Relaxed structures: KNbO3/LaAl0.25Sc0.75O3 on SrTiO3(001)

Each layer is strained to the substrate's lattice, and an alloy is one ordered cell. In a superlattice, the layers' middles were held while the interfaces relaxed.

Bulk LaAl0.25Sc0.75O3, strained in its (001) plane, started from a⁻a⁻c⁻ tilts (LaAl0.25Sc0.75O3), relaxed in r2SCAN:
{"group": "P-1", "cell": {"a": 5.524, "b": 5.524, "c": 8.14, "alpha": 90.18, "beta": 90.23, "gamma": 90.0}, "sites": [["Al", "1a", 0, 0, 0], ["La", "2i", 0.0073, 0.531, 0.2428], ["La", "2i", 0.4915, 0.0279, 0.2434], ["O", "2i", 0.0791, 0.0158, 0.7611], ["O", "2i", 0.1936, 0.3056, 0.4545], ["O", "2i", 0.2107, 0.2675, 0.0401], ["O", "2i", 0.2646, 0.7881, 0.0403], ["O", "2i", 0.3053, 0.8063, 0.4532], ["O", "2i", 0.4208, 0.5171, 0.7516], ["Sc", "1b", 0, 0, 0.5], ["Sc", "1e", 0.5, 0.5, 0], ["Sc", "1h", 0.5, 0.5, 0.5]]}

A superlattice of the two layers (3 Al, 11 K, 13 La, 11 Nb, 72 O and 10 Sc atoms), relaxed in r2SCAN:
120
Lattice="5.524 0 0 0 5.524 0 0.1058 0.0858 48.6301" pbc="T T T"
O 3.968 1.148 0.013
Sc 2.748 2.791 0.02
O 4.391 3.96 0.01
Nb 5.475 0.014 0.082
O 0.122 0.011 1.991
K 5.505 2.74 2.056
O 2.665 2.772 2.106
K 2.781 5.497 2.056
O 4.151 1.383 4.016
Nb 2.777 2.72 4.003
O 4.132 4.174 4.016
O 1.354 1.394 4.094
O 1.373 4.159 4.092
Nb 0.028 5.486 4.111
O 2.775 2.765 6.083
K 5.525 2.753 6.069
K 2.768 5.516 6.068
O 5.504 5.524 6.057
O 1.378 1.384 8.064
O 4.14 1.378 8.066
Nb 2.762 2.762 8.065
O 1.384 4.146 8.064
O 4.146 4.14 8.066
Nb 5.524 5.524 8.065
O 2.761 2.762 10.081
K 5.524 2.762 10.081
K 2.762 5.524 10.081
O 5.525 5.524 10.081
O 1.378 1.384 12.098
O 4.14 1.378 12.096
Nb 2.762 2.762 12.097
O 1.384 4.146 12.098
O 4.146 4.14 12.096
Nb 5.524 5.524 12.097
O 2.763 2.762 14.113
K 5.524 2.762 14.113
K 2.762 5.524 14.113
O 5.523 5.524 14.113
O 1.367 1.391 16.118
O 4.134 1.393 16.149
Nb 2.781 2.741 16.098
O 1.359 4.128 16.123
O 4.103 4.166 16.14
Nb 5.547 5.501 16.163
K 5.531 2.746 18.114
K 2.75 5.519 18.118
O 5.55 5.514 18.143
O 2.714 2.762 18.167
Nb 2.789 2.816 20.148
O 4.336 3.937 20.112
Nb 5.494 0.049 20.243
O 3.915 1.134 20.155
O 1.238 1.488 20.253
O 1.587 4.329 20.362
O 2.911 2.678 22.1
O 5.315 5.527 22.161
K 5.559 2.803 22.327
La 2.755 0.082 22.444
O 1.463 4.313 24.022
O 1.386 1.307 24.058
Sc 2.781 2.775 24.21
Al 0.074 5.522 24.303
O 4.187 1.249 24.446
O 4.287 4.185 24.471
La 5.537 2.675 26.147
O 0.396 0.08 26.2
O 2.398 2.867 26.236
La 2.807 5.444 26.182
O 3.829 1.063 27.943
O 4.523 3.822 27.922
Sc 2.802 2.795 28.282
Sc 5.542 5.556 28.292
O 1.091 1.728 28.626
O 1.729 4.493 28.645
O 3.231 2.705 30.331
La 2.75 0.187 30.365
La 0.077 2.963 30.365
O 5.127 5.467 30.41
O 1.203 1.51 32.026
O 1.502 4.386 32.025
Sc 2.803 2.795 32.352
Al 5.565 5.557 32.352
O 4.104 1.204 32.679
O 4.403 4.08 32.678
O 0.485 0.126 34.296
La 5.533 2.63 34.328
La 2.857 5.41 34.333
O 2.373 2.895 34.374
O 3.892 1.114 36.042
O 4.51 3.88 36.051
Sc 2.819 2.808 36.421
Sc 5.581 5.57 36.421
O 1.128 1.736 36.791
O 1.746 4.502 36.801
La 2.781 0.207 38.51
O 3.265 2.721 38.469
La 0.105 2.986 38.515
O 5.153 5.49 38.546
O 1.523 4.406 40.149
O 1.243 1.531 40.151
Sc 2.836 2.825 40.466
Al 5.59 5.587 40.461
O 4.141 1.245 40.789
O 4.42 4.12 40.79
O 0.498 0.149 42.378
La 5.571 2.668 42.421
La 2.875 5.445 42.426
O 2.41 2.927 42.471
O 3.907 1.134 44.149
O 4.56 3.889 44.169
Sc 2.841 2.846 44.504
Sc 0.096 5.602 44.459
O 1.138 1.785 44.816
O 1.8 4.562 44.816
La 2.832 0.256 46.537
O 3.234 2.759 46.543
La 5.613 3.01 46.54
O 5.232 5.533 46.543
O 1.28 1.584 48.218
O 1.601 4.432 48.204
